Relaxed structures: bilayer NbSe2Br2

The layers stand free in vacuum.

One layer alone (4 Br, 2 Nb and 4 Se atoms), relaxed in r2SCAN+rVV10:
10
Lattice="6.6801 0.0036 0 -3.3462 5.8431 0 0 0 25.92" pbc="T T F"
Se 4.482 2.468 14.129
Br 2.313 0.038 14.777
Br 2.308 4.895 14.777
Se -0.314 2.466 15.418
Nb 4.4 1 16.31
Nb 4.397 3.936 16.31
Se 2.431 2.466 17.202
Br 6.489 0.041 17.843
Br -0.196 4.894 17.844
Se 4.315 2.468 18.492
